Relaxed surfaces of Ho3Na2Ir4Ge10 (P4/mbm)

Miller indices refer to the conventional cell with roughly a = 13.0 Å, c = 4.3 Å. A slab's termination, or an adsorbate's site, needn't be the most stable one. Unless it was free, the lattice is the bulk crystal's, which may come from another functional.

A (001) slab (60 Ge, 18 Ho, 24 Ir and 12 Na atoms), relaxed in r2SCAN with the first 38 atoms held:
114
Lattice="12.8749 0 0 0 12.8749 0 0 0 26.3954" pbc="T T F"
Ho 0 0 12.092
Ir 9.77 0.334 12.092
Ge 7.331 0.893 12.092
Ge 2.631 2.066 12.092
Ge 10.809 2.631 12.092
Ir 0.334 3.105 12.092
Ir 6.772 3.332 12.092
Ge 4.371 3.806 12.092
Ge 9.068 4.371 12.092
Ge 0.893 5.544 12.092
Ir 3.332 6.103 12.092
Ho 6.437 6.437 12.092
Ir 9.543 6.772 12.092
Ge 11.982 7.331 12.092
Ge 3.806 8.504 12.092
Ge 8.504 9.068 12.092
Ir 6.103 9.543 12.092
Ir 12.541 9.77 12.092
Ge 2.066 10.244 12.092
Ge 10.244 10.809 12.092
Ge 5.544 11.982 12.092
Ir 3.105 12.541 12.092
Ge 10.869 0.098 14.303
Na 4.973 1.465 14.303
Ge 0.098 2.006 14.303
Ho 8.664 2.226 14.303
Ho 2.226 4.211 14.303
Ge 6.535 4.431 14.303
Na 11.41 4.973 14.303
Ge 4.431 6.34 14.303
Ge 8.444 6.535 14.303
Na 1.465 7.902 14.303
Ge 6.34 8.444 14.303
Ho 10.649 8.664 14.303
Ho 4.211 10.649 14.303
Ge 12.777 10.869 14.303
Na 7.902 11.41 14.303
Ge 2.006 12.777 14.303
Ge 7.881 1.443 7.022
Ge 1.443 4.994 7.022
Ge 11.432 7.881 7.022
Ge 4.994 11.432 7.022
Ge 2.591 1.953 7.462
Ge 10.922 2.591 7.462
Ge 4.485 3.846 7.462
Ge 9.028 4.485 7.462
Ge 3.846 8.39 7.462
Ge 8.39 9.028 7.462
Ge 1.953 10.284 7.462
Ge 10.284 10.922 7.462
Ho 0 0 7.736
Ho 6.437 6.437 7.736
Ir 9.868 0.426 7.771
Ir 0.426 3.007 7.771
Ir 6.863 3.431 7.771
Ir 3.431 6.011 7.771
Ir 9.444 6.863 7.771
Ir 6.011 9.444 7.771
Ir 12.449 9.868 7.771
Ir 3.007 12.449 7.771
Na 4.984 1.453 9.781
Ho 8.696 2.258 9.826
Ho 2.258 4.179 9.826
Na 11.422 4.984 9.781
Na 1.453 7.89 9.781
Ho 10.617 8.696 9.826
Ho 4.179 10.617 9.826
Na 7.89 11.422 9.781
Ge 10.882 0.066 9.937
Ge 0.066 1.993 9.937
Ge 6.504 4.444 9.937
Ge 4.444 6.371 9.937
Ge 8.431 6.504 9.937
Ge 6.371 8.431 9.937
Ge 12.809 10.882 9.937
Ge 1.993 12.809 9.937
Ho 0 0 16.411
Ho 6.437 6.437 16.411
Ir 9.78 0.364 16.534
Ge 7.321 0.884 16.503
Ge 2.645 2.04 16.485
Ge 10.835 2.645 16.485
Ir 0.364 3.095 16.534
Ir 6.802 3.342 16.534
Ge 4.397 3.792 16.485
Ge 9.083 4.397 16.485
Ge 0.884 5.553 16.503
Ir 3.342 6.073 16.534
Ir 9.533 6.802 16.534
Ge 11.991 7.321 16.503
Ge 3.792 8.478 16.485
Ge 8.478 9.083 16.485
Ir 6.073 9.533 16.534
Ir 12.51 9.78 16.534
Ge 2.04 10.23 16.485
Ge 10.23 10.835 16.485
Ge 5.553 11.991 16.503
Ir 3.095 12.51 16.534
Na 4.96 1.477 18.388
Na 11.398 4.96 18.388
Na 1.477 7.914 18.388
Na 7.914 11.398 18.388
Ho 8.73 2.292 18.525
Ho 2.292 4.145 18.525
Ho 10.583 8.73 18.525
Ho 4.145 10.583 18.525
Ge 11.007 0.234 18.769
Ge 0.234 1.868 18.769
Ge 6.671 4.57 18.769
Ge 4.57 6.204 18.769
Ge 8.305 6.671 18.769
Ge 6.204 8.305 18.769
Ge 12.641 11.007 18.769
Ge 1.868 12.641 18.769

A (321) slab (80 Ge, 24 Ho, 32 Ir and 16 Na atoms), relaxed in r2SCAN with the first 61 atoms held:
152
Lattice="15.62 0 0 -7.5118 16.8919 0 0 0 26.4045" pbc="T T F"
Ge 9.207 13.942 11.26
Ge 8.51 8.919 11.377
Ge 3.837 16.351 11.412
Na 10.568 2.646 11.521
Ho 6.187 14.644 11.461
Ir 5.362 1.206 11.572
Ge -1.47 10.446 11.645
Na -4.665 11.198 11.646
Ge 7.773 11.978 11.635
Ge 9.811 5.831 11.654
Ge 6.776 6.694 11.705
Ho 5.604 9.438 11.837
Ge 3.436 6.899 12.039
Na 0.254 7.679 12.029
Ge -2.942 8.43 12.03
Ge 4.433 12.183 11.97
Ge 1.397 13.046 12.021
Ir 13.359 0.779 12.103
Ho 5.021 4.233 12.214
Na 0.641 16.231 12.153
Ge 7.372 2.526 12.263
Ge 2.699 9.957 12.297
Ge 2.001 4.935 12.415
Ge 3.204 1.802 12.64
Ir -4.434 14.46 12.603
Ho -1.623 13.131 12.746
Ir 3.376 14.287 12.75
Ge -2.541 16.094 12.921
Ir 0.541 10.915 13.059
Ho 0.298 2.172 13.226
Ge -5.881 16.391 13.178
Ge -1.034 4.845 13.275
Ir 8.164 10.322 13.394
Ge 11.246 5.142 13.532
Ir 5.329 6.949 13.703
Ho 10.327 8.105 13.707
Ge 13.013 2.542 13.813
Ir -2.481 6.776 13.85
Ge 6.704 16.302 14.038
Ho 11.195 0.112 14.239
Ge 8.844 1.819 14.19
Ge 6.006 11.279 14.155
Na 8.064 5.005 14.299
Ir 2.858 3.565 14.35
Ge 7.307 8.19 14.432
Ge -3.973 12.806 14.423
Na 8.451 13.557 14.424
Ge 5.269 14.337 14.413
Ge 4.272 9.053 14.483
Ho 3.1 11.798 14.615
Ge 1.929 14.543 14.748
Ge 0.932 9.259 14.818
Na -2.25 10.039 14.807
Ge 10.174 10.79 14.808
Ge -1.106 15.406 14.799
Na 5.649 1.699 14.932
Ir 10.855 3.139 14.881
Ge 4.868 4.885 15.041
Ho 2.517 6.592 14.992
Ge 0.195 12.317 15.076
Ge -0.503 7.294 15.193
Ge 3.913 0.141 7.512
Ho -2.096 14.604 7.912
Ge 0.535 0.496 8.195
Ir -2.414 5.623 8.153
Ho -0.191 3.379 8.264
Ge -5.043 14.654 8.267
Ir 2.479 1.889 8.417
Ir 10.32 2.178 8.502
Ge 12.355 3.418 8.532
Ge -3.914 12.074 8.532
Ge 10.959 6.413 8.608
Ho 8.734 12.333 8.63
Na 13.018 0.222 8.75
Ge 6.396 13.91 8.738
Na -2.357 8.949 8.935
Ge 1.051 8.052 9.114
Ir 0.279 15.805 9.058
Ge 9.571 4.346 9.19
Ge -0.294 6.071 9.22
Ho 8.064 7.06 9.206
Ge 9.932 9.833 9.188
Ge 7.164 9.853 9.167
Na 2.757 5.357 9.28
Ir 8.367 15.258 9.287
Ge 9.926 0.029 9.412
Ho 7.587 2.076 9.354
Ge 5.848 4.772 9.364
Na 3.148 13.888 9.432
Ge 4.533 2.593 9.549
Ge 5.149 7.403 9.484
Ge 3.799 10.763 9.554
Ge -1.844 16.592 9.758
Ir -1.945 12.155 9.908
Ho 0.823 10.802 9.996
Ir 5.929 11.848 9.956
Ge 0.006 13.66 9.967
Ir 3.112 8.523 10.259
Ge -3.467 14.051 10.402
Ge 1.565 2.589 10.547
Ir 10.662 7.99 10.541
Ho -4.751 16.721 10.467
Ge 13.78 2.677 10.61
Ir 7.815 4.586 10.914
Ho 12.849 5.668 10.866
Ge 15.466 0.215 10.959
Ir 0.008 4.41 11.086
Ir -6.932 16.831 15.376
Ge 0.75 4.119 15.471
Ir 0.896 16.651 15.547
Ho -4.141 15.557 15.582
Ge 2.525 1.609 15.785
Ge 14.707 1.8 15.899
Ho 13.496 4.486 15.906
Ir -1.954 13.265 15.929
Ge 12.061 7.013 16.113
Ir 5.602 12.696 16.195
Ir 10.639 9.048 16.443
Ge 8.787 7.449 16.515
Ir 2.764 9.383 16.504
Ho 7.887 10.37 16.46
Ge 10.656 4.772 16.781
Ge 11.712 1.738 16.875
Ge 6.331 4.294 16.914
Ge 4.9 10.465 16.907
Na 5.563 7.341 17.022
Ge 3.57 13.834 16.966
Ho 8.711 2.313 17.078
Ge 2.884 16.437 17.071
Ge 6.663 0.021 17.243
Ir 0.35 5.956 17.159
Ge -1.213 11.392 17.24
Ge -6.618 15.146 17.223
Na 5.975 15.864 17.163
Ge 1.512 11.361 17.288
Ge 7.681 13.14 17.317
Ho 0.643 14.172 17.255
Ir 8.402 5.305 17.431
Na -4.54 12.256 17.521
Na 3.205 4.105 17.666
Ge 2.291 7.327 17.723
Ho -0.092 8.852 17.81
Ge 3.927 0.916 17.87
Ir 5.957 2.192 17.943
Ge -2.243 14.851 17.861
Ir 13.764 2.397 18.031
Ge -3.14 8.926 17.968
Ge -1.91 6.475 18.142
Ho 0.885 0.947 18.18
Ge 0.083 3.812 18.245
Ir -4.504 15.619 18.301
Ge 12.372 4.284 18.776

A (100) slab (40 Ge, 12 Ho, 16 Ir and 8 Na atoms), relaxed in r2SCAN:
76
Lattice="4.4222 0 0 0 25.7498 0 0 0 28.2149" pbc="T T F"
Ge 2.211 21.175 7.706
Ge 2.211 8.489 7.908
Ir 0 9.599 8.036
Ho 0 19.278 8.104
Ir 0 22.241 8.16
Ge 0 11.891 8.632
Ge 0 24.593 8.695
Na 2.211 1.363 9.157
Na 2.211 14.403 9.169
Ge 0 3.818 9.608
Ge 0 16.706 9.645
Ge 2.211 6.718 9.721
Ho 2.211 23.281 9.95
Ho 2.211 10.654 10.015
Ge 2.211 19.601 10.035
Ge 0 8.448 10.159
Ge 0 21.347 10.449
Ir 0 6.031 10.673
Ir 0 18.946 10.944
Ir 0 12.541 10.967
Ir 0 25.402 10.971
Ge 0 2.099 11.373
Ge 0 15.016 11.45
Ho 2.211 4.224 11.663
Ho 2.211 17.092 11.788
Ge 0 10.183 11.98
Ge 2.211 12.897 12.062
Ge 0 23.15 12.108
Ge 2.211 25.558 12.083
Na 2.211 7.957 12.668
Na 2.211 20.771 12.893
Ge 0 5.547 13.092
Ge 0 18.378 13.365
Ir 0 3.089 13.704
Ir 0 15.945 13.829
Ge 2.211 2.058 13.967
Ge 2.211 14.885 13.98
Ho 0 0 14.107
Ho 0 12.875 14.107
Ge 2.211 10.865 14.235
Ge 2.211 23.691 14.248
Ir 0 9.805 14.386
Ir 0 22.66 14.51
Ge 0 7.372 14.85
Ge 0 20.203 15.123
Na 2.211 4.978 15.322
Na 2.211 17.793 15.546
Ge 2.211 0.192 16.132
Ge 0 2.6 16.107
Ge 2.211 12.852 16.153
Ge 0 15.567 16.235
Ho 2.211 8.658 16.427
Ho 2.211 21.526 16.552
Ge 0 10.734 16.765
Ge 0 23.651 16.842
Ir 0 0.348 17.244
Ir 0 13.208 17.248
Ir 0 6.804 17.271
Ir 0 19.719 17.542
Ge 0 4.403 17.766
Ge 0 17.302 18.056
Ge 2.211 6.149 18.18
Ho 2.211 15.096 18.2
Ho 2.211 2.469 18.265
Ge 2.211 19.032 18.494
Ge 0 9.044 18.57
Ge 0 21.932 18.607
Na 2.211 11.347 19.046
Na 2.211 24.387 19.058
Ge 0 1.157 19.519
Ge 0 13.859 19.582
Ir 0 3.508 20.055
Ho 0 6.472 20.111
Ir 0 16.151 20.179
Ge 2.211 17.261 20.307
Ge 2.211 4.575 20.509

A (210) slab (40 Ge, 12 Ho, 16 Ir and 8 Na atoms), relaxed in r2SCAN with the first 29 atoms held:
76
Lattice="4.4222 0 0 0 28.7891 0 0 0 27.147" pbc="T T F"
Ge 2.211 24.072 11.504
Ho 2.211 14.502 11.69
Ge 2.211 4.773 11.823
Ir 0 22.983 11.784
Ir 0 8.386 11.886
Ge 0 0.146 12.124
Ge 0 20.552 12.375
Ge 2.211 26.72 12.533
Ge 2.211 7.508 12.589
Na 2.211 10.861 12.66
Ge 0 2.481 12.902
Na 2.211 18.187 12.918
Ge 0 15.824 13.428
Ir 0 13.305 13.526
Ho 0 5.758 13.574
Ir 0 27 13.621
Ge 0 24.481 13.719
Ge 0 9.035 14.245
Na 2.211 22.118 14.229
Na 2.211 0.655 14.487
Ge 2.211 4.007 14.558
Ge 2.211 13.585 14.614
Ge 0 19.753 14.772
Ge 0 11.37 15.023
Ir 0 3.13 15.261
Ge 2.211 6.742 15.324
Ir 0 17.321 15.363
Ho 2.211 25.802 15.457
Ge 2.211 16.233 15.643
Ge 0 27.176 7.827
Ir 0 24.813 7.94
Ho 0 17.242 8.109
Ge 0 20.302 8.325
Na 2.211 4.717 8.721
Ge 2.211 15.299 8.677
Ge 2.211 25.02 8.848
Na 2.211 12.227 8.87
Ge 0 2.385 9.158
Ge 0 22.697 9.21
Ge 2.211 18.449 9.485
Ir 0 0.008 9.603
Ir 0 14.694 9.582
Ho 2.211 8.515 9.864
Ge 2.211 27.701 9.913
Ge 0 6.442 10.144
Ge 0 10.36 10.293
Ir 0 18.929 10.548
Ho 2.211 21.184 10.56
Ho 0 25.853 10.715
Ho 2.211 1.818 10.874
Ir 0 4.067 10.931
Ge 0 12.687 11.106
Ge 0 16.601 11.114
Ge 0 27.668 16.015
Ir 0 7.436 16.214
Ge 0 23.768 16.192
Ho 2.211 9.694 16.284
Ho 0 14.432 16.412
Ho 2.211 19.222 16.621
Ir 0 21.337 16.677
Ge 0 1.178 16.895
Ge 0 5.07 17.003
Ge 2.211 12.591 17.247
Ho 2.211 3.016 17.295
Ge 2.211 22.405 17.306
Ir 0 11.479 17.529
Ir 0 25.77 17.585
Ge 0 17.512 17.926
Ge 0 9.107 17.989
Ge 2.211 15.154 18.309
Ge 2.211 24.836 18.285
Na 2.211 28.072 18.318
Na 2.211 6.791 18.434
Ge 0 19.862 18.583
Ir 0 15.442 19.182
Ge 0 13.075 19.318

A (100) slab (20 Ge, 6 Ho, 8 Ir and 4 Na atoms), relaxed in r2SCAN with the first 15 atoms held:
38
Lattice="4.4222 0 0 0 12.8749 0 0 0 28.1172" pbc="T T F"
Ho 2.211 4.211 11.881
Ge 0 10.244 12.041
Ge 2.211 12.777 12.101
Na 2.211 7.902 12.643
Ge 0 5.544 13.214
Ir 0 3.105 13.773
Ge 2.211 2.006 14.01
Ho 0 0 14.107
Ge 2.211 10.869 14.205
Ir 0 9.77 14.442
Ge 0 7.331 15.001
Na 2.211 4.973 15.572
Ge 2.211 0.098 16.114
Ge 0 2.631 16.174
Ho 2.211 8.664 16.334
Ge 2.211 8.584 7.525
Ho 0 6.582 7.919
Ir 0 9.473 8.125
Ge 0 11.82 8.673
Na 2.211 1.46 9.21
Ge 0 3.915 9.508
Ge 2.211 6.169 9.686
Ho 2.211 10.56 9.941
Ge 0 8.497 10.356
Ir 0 6.146 10.834
Ir 0 12.578 10.981
Ge 0 2.186 11.379
Ge 0 10.749 16.792
Ir 0 0.315 17.234
Ir 0 6.816 17.408
Ge 0 4.421 17.991
Ho 2.211 2.246 18.209
Ge 2.211 6.189 18.401
Ge 0 8.987 18.499
Na 2.211 11.39 19.031
Ge 0 0.994 19.571
Ir 0 3.307 20.13
Ge 2.211 4.444 20.253

A (110) slab (40 Ge, 12 Ho, 16 Ir and 8 Na atoms), relaxed in r2SCAN with the first 36 atoms held:
76
Lattice="4.4222 0 0 0 18.2078 0 0 0 32.3172" pbc="T T F"
Ho 0 0 12.222
Ho 0 9.104 12.222
Ge 0 3.321 12.621
Ge 0 5.783 12.621
Ge 2.211 10.591 13.571
Ho 2.211 13.656 13.626
Ge 2.211 16.72 13.571
Ge 2.211 1.349 13.71
Ge 2.211 7.754 13.71
Ir 0 11.536 14.181
Ir 0 15.776 14.181
Ir 0 1.959 14.654
Na 2.211 4.552 14.702
Ir 0 7.145 14.654
Ge 0 9.503 15.543
Ge 0 13.656 15.511
Ge 0 17.808 15.543
Ho 2.211 1.404 16.774
Ge 0 3.289 16.774
Ge 0 5.815 16.774
Ho 2.211 7.7 16.774
Na 2.211 11.584 16.774
Na 2.211 15.727 16.774
Ge 0 9.503 18.005
Ge 0 13.656 18.037
Ge 0 17.808 18.005
Na 2.211 4.552 18.845
Ir 0 1.959 18.894
Ir 0 7.145 18.894
Ir 0 11.536 19.367
Ir 0 15.776 19.367
Ge 2.211 1.349 19.838
Ge 2.211 7.754 19.838
Ho 2.211 13.656 19.922
Ge 2.211 10.591 19.976
Ge 2.211 16.72 19.976
Ho 2.211 10.58 7.847
Ge 0 12.476 7.774
Ge 0 14.835 7.774
Ho 2.211 16.732 7.847
Na 2.211 2.519 7.943
Na 2.211 6.585 7.943
Ge 0 0.426 8.746
Ge 0 8.678 8.746
Ge 0 4.552 9.019
Ir 0 11.048 9.807
Na 2.211 13.656 9.793
Ir 0 16.263 9.807
Ir 0 2.399 10.269
Ir 0 6.705 10.269
Ge 2.211 1.451 10.818
Ho 2.211 4.552 10.85
Ge 2.211 7.653 10.818
Ge 2.211 10.458 10.776
Ge 2.211 16.854 10.776
Ge 0 12.43 11.836
Ge 0 14.882 11.836
Ge 0 3.321 20.908
Ge 0 5.783 20.908
Ho 0 9.111 21.278
Ho 0 18.2 21.278
Ge 0 12.439 21.716
Ge 0 14.873 21.716
Ho 2.211 4.552 22.615
Ge 2.211 1.488 22.662
Ge 2.211 7.616 22.662
Ge 2.211 10.397 22.885
Ge 2.211 16.915 22.885
Ir 0 2.458 23.282
Ir 0 6.646 23.282
Ir 0 10.943 23.626
Ir 0 16.369 23.626
Na 2.211 13.656 23.829
Ge 0 4.552 24.433
Ge 0 0.375 24.493
Ge 0 8.729 24.493

A (211) slab (60 Ge, 18 Ho, 24 Ir and 12 Na atoms), relaxed in r2SCAN with the first 44 atoms held:
114
Lattice="13.6132 0 0 -2.873 15.3535 0 0 0 27.0697" pbc="T T F"
Ge 8.252 2.359 11.675
Ge 4.394 12.671 11.759
Ho 1.828 2.296 11.872
Ge 10.114 7.396 11.953
Ge 10.148 11.643 11.996
Ge 6.606 0.592 12.149
Ir 0.064 4.826 12.294
Ge 8.125 5.423 12.42
Ge 2.589 10.569 12.385
Ir -1.158 12.543 12.356
Na 5.319 3.588 12.463
Na 9.971 14.861 12.62
Ge 4.06 6.603 12.776
Ge 7.35 8.676 12.777
Ir 10.424 1.894 12.867
Ho 1.779 13.373 13.019
Ir 9.62 9.499 13.172
Ge 12.694 2.717 13.262
Ge 2.371 4.789 13.263
Na 7.2 11.886 13.418
Ge 11.919 5.97 13.619
Na 1.112 7.805 13.576
Ge 3.841 0.824 13.654
Ir 6.367 6.567 13.745
Ir 4.715 14.203 13.683
Ge -0.175 10.801 13.89
Ge 7.022 15.103 14.043
Ge 9.929 3.997 14.086
Ho 4.602 9.096 14.167
Ge -0.837 14.076 14.28
Ge 11.792 9.034 14.364
Ge 0.727 1.565 14.684
Ho 7.916 1.771 14.707
Ir 2.899 2.843 14.744
Ho 9.304 6.836 14.773
Ir 2.095 10.829 14.802
Ho 10.691 11.9 14.839
Ge 4.267 12.106 14.862
Ge 6.815 4.638 15.182
Ge 2.958 14.949 15.266
Ho 0.392 4.575 15.379
Ge 8.678 9.675 15.46
Ge 8.712 13.922 15.503
Ge 5.169 2.87 15.656
Ge 0.931 12.228 7.631
Ir 2.861 13.539 8.002
Ho 12.34 2.358 8.074
Ge 9.876 0.535 8.38
Ge 11.591 5.066 8.407
Ge -1.339 8.751 8.463
Ho 0.534 15.245 8.523
Ge 5.2 13.454 8.554
Ge 9.562 3.135 8.872
Na 6.839 1.353 8.973
Ir 0.292 10.353 8.978
Ir 1.502 2.422 9.077
Na -2.171 12.508 9.135
Ge 0.557 0.251 9.394
Ge 5.569 4.231 9.472
Ir 9.007 15.009 9.481
Ge 3.902 2.509 9.642
Ge 8.786 6.46 9.593
Ho 3.214 11.098 9.55
Ir 11.129 7.087 9.67
Na 8.632 9.623 9.975
Ge -0.155 3.88 10.079
Na 2.576 5.539 10.059
Ir 7.85 4.263 10.224
Ge 1.42 8.562 10.178
Ir 6.139 12.001 10.233
Ge 8.476 12.774 10.239
Ge 2.559 13.975 10.292
Ge 11.283 1.689 10.629
Ho 6.003 6.83 10.696
Ge 0.608 11.895 10.795
Ge -0.348 6.816 10.934
Ge 5.696 9.763 11.04
Ge -0.782 14.667 11.174
Ho 6.445 14.787 11.184
Ir 4.313 0.584 11.25
Ho 10.773 4.57 11.345
Ir 3.541 8.571 11.334
Ho -1.457 9.617 11.344
Ir 12.138 7.14 15.847
Ge 1.108 12.781 15.85
Na 3.826 5.845 15.868
Ir -2.578 14.793 15.908
Ge 6.766 7.643 16.039
Na 11.446 1.739 16.111
Ho 3.31 0.244 16.349
Ge 2.475 8.9 16.346
Ir 8.955 4.233 16.396
Ge 11.263 4.922 16.44
Ge 5.935 10.964 16.48
Ir 8.191 11.811 16.544
Ge 0.816 7.181 16.556
Na 5.803 14.166 16.809
Ir 4.828 8.846 16.876
Na -0.476 9.901 17.133
Ge -1.272 12.797 17.063
Ir 6.171 1.184 17.215
Ge 2.306 2.947 17.201
Ge 10.316 8.124 17.239
Ge 8.422 2.11 17.49
Ho 3.115 11.398 17.561
Ge 8.402 6.37 17.662
Ge 9.849 10.566 17.849
Ge 0.834 0.845 17.895
Ho 6.498 4.072 18.086
Ho 9.837 13.483 18.134
Ir 0.818 13.234 18.223
Ge 2.875 14.404 18.225
Ge 4.246 2.004 18.655
Ge -0.058 15.269 19.276

A (321) slab (80 Ge, 24 Ho, 32 Ir and 16 Na atoms), relaxed in r2SCAN with the first 63 atoms held:
152
Lattice="15.62 0 0 -7.5118 16.8919 0 0 0 26.3336" pbc="T T F"
Ge 13.013 2.542 11.083
Ir -2.481 6.776 11.12
Ge 6.704 16.302 11.308
Ge 6.006 11.279 11.425
Ho 11.195 0.112 11.509
Ge 8.844 1.819 11.46
Ir 2.858 3.565 11.62
Na 8.064 5.005 11.569
Ge 7.307 8.19 11.702
Ge -3.973 12.806 11.693
Na 8.451 13.557 11.694
Ge 5.269 14.337 11.684
Ge 4.272 9.053 11.753
Ho 3.1 11.798 11.886
Ge 1.929 14.543 12.018
Ge 0.932 9.259 12.088
Na -2.25 10.039 12.077
Ge 10.174 10.79 12.078
Ge -1.106 15.406 12.069
Na 5.649 1.699 12.202
Ir 10.855 3.139 12.151
Ge 4.868 4.885 12.311
Ho 2.517 6.592 12.262
Ge 0.195 12.317 12.346
Ge -0.503 7.294 12.463
Ge 0.7 4.162 12.688
Ir -6.938 16.82 12.651
Ho -4.127 15.49 12.794
Ir 0.872 16.647 12.798
Ge 2.467 1.562 12.969
Ir -1.963 13.274 13.107
Ge 14.747 1.859 13.226
Ho 13.414 4.532 13.275
Ge 12.082 7.205 13.323
Ir 5.66 12.681 13.442
Ge 8.742 7.502 13.58
Ir 2.825 9.309 13.751
Ho 7.824 10.465 13.755
Ge 10.509 4.902 13.861
Ir 10.635 9.136 13.898
Ge 11.711 1.769 14.086
Ge 6.34 4.178 14.238
Ge 3.502 13.639 14.204
Ho 8.691 2.471 14.287
Na 5.56 7.365 14.348
Ir 0.354 5.925 14.398
Ge 4.803 10.55 14.48
Ge 1.768 11.413 14.531
Ge -6.477 15.166 14.471
Na 5.947 15.917 14.472
Ge 2.765 16.697 14.462
Ho 0.597 14.158 14.664
Ge 6.937 0.01 14.796
Ge 3.901 0.873 14.847
Ir 8.351 5.498 14.929
Ge -1.572 11.618 14.866
Na -4.754 12.398 14.855
Ge 7.67 13.15 14.856
Na 3.145 4.058 14.98
Ho 0.014 8.952 15.04
Ge 2.364 7.245 15.089
Ge -2.309 14.676 15.124
Ge -3.007 9.654 15.241
Ge 1.335 2.612 7.499
Ho 2.49 0.003 7.898
Ge -2.362 15.573 8.14
Ge 15.392 0.41 8.173
Ir 10.738 8.016 8.204
Ge 13.599 2.934 8.275
Ho 12.892 5.801 8.304
Ir -0.073 4.339 8.489
Ir 7.806 4.52 8.59
Ge 9.821 5.828 8.571
Ge 8.473 8.781 8.639
Ge 9.225 14.078 8.637
Ho 6.396 14.806 8.71
Na 10.481 2.594 8.842
Ge 3.928 16.245 8.786
Ir 5.268 1.132 8.971
Na -4.802 11.27 8.984
Ho 5.582 9.429 9.25
Ge -1.436 10.461 9.173
Ge 7.478 12.192 9.235
Ge 4.775 12.28 9.2
Ge 7.142 6.72 9.293
Na 0.243 7.71 9.343
Ge -2.785 8.477 9.303
Ir 13.299 0.8 9.358
Ho 5.115 4.512 9.367
Ge 3.338 7.151 9.42
Na 0.597 16.221 9.426
Ge 7.292 2.364 9.458
Ge 2.641 9.734 9.525
Ge 3.21 2.195 9.602
Ge 2.051 4.944 9.56
Ge 1.306 13.141 9.635
Ir -4.38 14.53 9.844
Ho -1.66 13.276 9.948
Ir 3.456 14.213 10.011
Ir 0.625 10.884 10.311
Ge -6.182 16.229 10.4
Ho 0.32 2.183 10.512
Ge -2.748 16.31 10.491
Ge -0.991 4.909 10.624
Ge 11.257 5.039 10.645
Ir 8.159 10.329 10.605
Ho 10.343 8.016 10.922
Ir 5.317 6.958 10.96
Ir 13.703 2.287 15.422
Ge -1.779 6.493 15.476
Ho 0.87 1.017 15.625
Ir 5.905 2.126 15.599
Ge 0.047 3.953 15.822
Ge 12.245 4.168 15.872
Ir -4.456 15.636 15.975
Ho 10.937 6.813 16.073
Ge 9.497 9.4 16.134
Ir 3.105 15.054 16.241
Ge 7.904 7.29 16.501
Ir 8.158 11.45 16.508
Ir 0.287 11.746 16.54
Ho 5.383 12.768 16.509
Ge 6.251 9.908 16.553
Ge 3.767 6.622 16.978
Ge 2.403 12.837 16.967
Ge 1.077 16.207 16.995
Ge 7.906 1.898 17.093
Ge 9.179 4.148 17.051
Ho 6.227 4.712 17.111
Na 3.044 9.706 17.065
Na 10.99 1.341 17.184
Ir -2.129 8.272 17.195
Ge 14.016 0.611 17.271
Ge 4.176 2.391 17.3
Ge -3.78 13.751 17.296
Ge -0.938 13.763 17.32
Ho -1.864 16.533 17.289
Ir 5.796 7.74 17.418
Ge 5.173 15.514 17.381
Na 8.568 14.64 17.57
Na 0.666 6.474 17.723
Ge -0.204 9.684 17.77
Ge 2.761 0.332 17.907
Ge 1.401 3.295 17.923
Ge 11.306 9.198 17.929
Ho -2.467 11.355 17.911
Ge 10.145 11.595 17.856
Ir 3.441 4.534 18.026
Ir 11.373 4.657 17.991
Ho 13.974 3.316 18.195
Ir 0.503 1.098 18.349
Ge -2.549 6.26 18.434
